Relaxed structures: C2/m ZnV2O6(201) on Fd-3m C(100)

1 cell of ZnV2O6(201) on 5 of C(100), with [010] along [001]; the film is strained by +1.8% and −4.5% in the plane and +2.0% along its normal. The learned potential PET-MAD placed the film on the substrate, for up to three pairs of terminations. DFT then relaxed up to 6 Å on each side of the interface, with the rest of the substrate held and the rest of the film rigid, and the same atoms of each slab alone.

The interface (80 C, 10 H, 42 O, 14 V and 7 Zn atoms), relaxed in r2SCAN+rVV10:
153
Lattice="2.5165 2.5165 0 -7.5494 5.0329 0 0 0 50.4" pbc="T T F"
H -0.246 1.26 6.561
H -5.279 3.776 6.561
H -2.762 3.776 6.561
H -0.246 3.776 6.561
H -5.279 6.292 6.561
H -1.362 1.256 7.326
H 1.154 1.255 7.326
H -3.878 3.772 7.326
H -1.362 3.772 7.326
H -3.878 6.288 7.326
C 0.149 1.259 7.578
C -4.884 3.775 7.578
C -2.368 3.776 7.578
C 0.149 3.776 7.578
C -4.884 6.292 7.578
C -2.522 2.517 8.413
C -0.005 2.517 8.413
C 2.511 2.517 8.413
C -5.038 5.034 8.413
C -2.522 5.034 8.413
C -1.26 2.517 9.312
C 1.256 2.517 9.312
C -6.293 5.033 9.312
C -3.776 5.033 9.312
C -1.26 5.033 9.312
C -1.258 1.258 10.195
C 1.259 1.258 10.195
C -3.774 3.775 10.195
C -1.258 3.775 10.195
C -3.774 6.291 10.195
C 0 1.258 11.084
C -5.033 3.774 11.084
C -2.516 3.774 11.084
C 0 3.774 11.084
C -5.033 6.291 11.084
C 0 0 11.969
C -2.517 2.517 11.969
C 0 2.517 11.969
C -5.033 5.033 11.969
C -2.516 5.033 11.969
C -3.775 2.516 12.859
C -1.258 2.517 12.859
C 1.258 2.516 12.859
C -6.291 5.033 12.859
C -3.775 5.033 12.859
C -1.258 1.258 13.749
C 1.258 1.258 13.749
C -3.775 3.775 13.749
C -1.258 3.775 13.749
C -3.775 6.291 13.749
C 0 1.258 14.638
C -5.033 3.775 14.638
C -2.516 3.775 14.638
C 0 3.775 14.638
C -5.033 6.291 14.638
C 0 0 15.528
C -2.517 2.517 15.528
C 0 2.517 15.528
C -5.033 5.033 15.528
C -2.516 5.033 15.528
C -3.775 2.516 16.418
C -1.258 2.517 16.418
C 1.258 2.516 16.418
C -6.291 5.033 16.418
C -3.775 5.033 16.418
C -1.259 1.258 17.308
C 1.268 1.27 17.315
C -3.771 3.775 17.3
C -1.269 3.763 17.315
C -3.777 6.29 17.299
C 0.004 1.288 18.198
C -0.005 3.746 18.198
C -5.032 3.773 18.162
C -2.529 3.768 18.214
C -5.02 6.295 18.212
C 0.026 0.08 19.067
C -2.539 2.434 19.072
C 0.002 2.517 19.145
C -5.028 4.946 19.085
C -2.522 5.117 19.085
C -1.324 2.504 20.037
C 1.329 2.526 20.028
C -6.274 5.032 20.025
C -3.776 5.031 20.023
C -1.274 5.034 20.02
C -3.225 3.777 20.691
C -1.829 3.778 20.71
C -5.713 6.288 20.709
C -4.323 6.288 20.696
C -1.262 1.253 20.863
O -1.248 1.216 22.084
O -3.005 5.65 23.11
O -2.926 3.004 23.629
O -0.563 3.171 23.887
V -1.991 4.585 23.944
V -1.482 1.596 24.108
O -0.339 0.422 24.404
Zn -4.026 6.629 24.39
O -5.101 5.191 25.243
O -2.188 4.792 25.587
O -1.804 1.912 25.967
O 0.752 1.859 26.736
Zn -3.134 3.024 26.848
V -0.771 0.863 27.004
V -5.33 5.425 26.965
O -4.42 7.029 27.013
O -4.246 4.351 27.661
O -1.435 4.029 28.151
O -1.034 1.138 28.6
O -5.759 5.823 29.146
V -1.704 4.28 29.776
O -3.113 5.738 29.761
Zn 0.571 2.034 29.888
O -3.286 3.367 30.01
V -4.695 4.826 29.994
O -0.642 3.283 30.627
O -0.333 0.416 31.17
O -4.944 5.049 31.622
O -2.121 4.701 32.168
V -0.581 0.642 32.798
O -1.991 2.099 32.783
Zn -3.34 5.944 32.91
O 0.353 2.245 33.032
V -1.057 3.704 33.016
O -4.553 7.194 33.649
O -4.243 4.327 34.192
O -1.306 3.926 34.644
O -0.998 1.063 35.19
V -4.492 4.553 35.82
O -5.902 6.01 35.805
Zn -2.218 2.306 35.932
V 0.066 0.065 36.038
O -3.558 6.156 36.054
O -3.431 3.555 36.671
O -0.605 3.205 37.214
O -0.183 0.288 37.666
O -4.912 5.005 38.192
V -0.851 3.458 38.834
O -2.296 4.913 38.828
V -3.868 3.974 39.011
Zn -6.129 6.245 38.965
O -2.458 2.552 39.076
O 0.17 2.443 39.657
O -4.562 7.179 40.226
O -4.139 4.242 40.645
O -1.323 3.941 41.41
Zn -2.609 5.233 41.695
V -7.315 4.898 41.855
O -1.155 1.256 42.106
O 1.175 1.442 42.205
V -0.296 2.914 42.36
O -3.746 6.364 42.65
O -0.618 3.234 43.86

The strained slab of C2/m ZnV2O6(201) alone (42 O, 14 V and 7 Zn atoms), relaxed in r2SCAN+rVV10:
63
Lattice="2.5165 2.5165 0 -7.5494 5.0329 0 0 0 35.84" pbc="T T F"
O -1.045 1.079 6.966
O -2.938 5.488 8.179
V -1.359 1.394 8.47
O -2.827 2.857 8.633
O -0.499 3.05 8.748
V -1.89 4.435 8.979
Zn -4.066 6.628 9.13
O -0.325 0.366 9.414
O -5.057 5.101 10.189
O -2.126 4.666 10.613
O -1.819 1.876 11.169
O 0.811 1.761 11.761
V -5.318 5.373 11.822
Zn -3.15 3.022 11.862
V -0.8 0.861 11.998
O -4.388 6.957 12.002
O -4.279 4.338 12.644
O -1.453 4.009 13.186
O -1.045 1.107 13.619
O -5.77 5.793 14.165
V -1.715 4.25 14.795
O -3.124 5.707 14.78
Zn 0.56 2.003 14.907
O -3.297 3.337 15.029
V -4.706 4.795 15.013
O -0.653 3.252 15.646
O -0.344 0.386 16.189
O -4.955 5.018 16.641
O -2.132 4.671 17.187
V -0.593 0.611 17.817
O -2.002 2.068 17.803
Zn -3.351 5.914 17.929
V -1.068 3.673 18.035
O 0.342 2.215 18.051
O -4.564 7.163 18.668
O -4.255 4.296 19.211
O -1.317 3.896 19.663
O -1.01 1.032 20.209
V -4.503 4.522 20.839
O -5.913 5.979 20.825
Zn -2.229 2.275 20.951
V -7.495 5.067 21.057
O -3.569 6.125 21.073
O -3.442 3.525 21.69
O -0.616 3.174 22.233
O -0.195 0.257 22.685
O -4.923 4.975 23.211
O -2.307 4.883 23.847
V -0.862 3.427 23.853
V -3.879 3.943 24.031
Zn -6.14 6.214 23.984
O -2.469 2.522 24.095
O 0.159 2.413 24.676
O -4.573 7.149 25.245
O -4.151 4.212 25.664
O -1.334 3.91 26.429
Zn -2.62 5.203 26.715
V -4.81 7.384 26.874
O -1.166 1.226 27.125
O 1.163 1.411 27.225
V -0.307 2.884 27.38
O -3.757 6.334 27.669
O -0.629 3.203 28.879
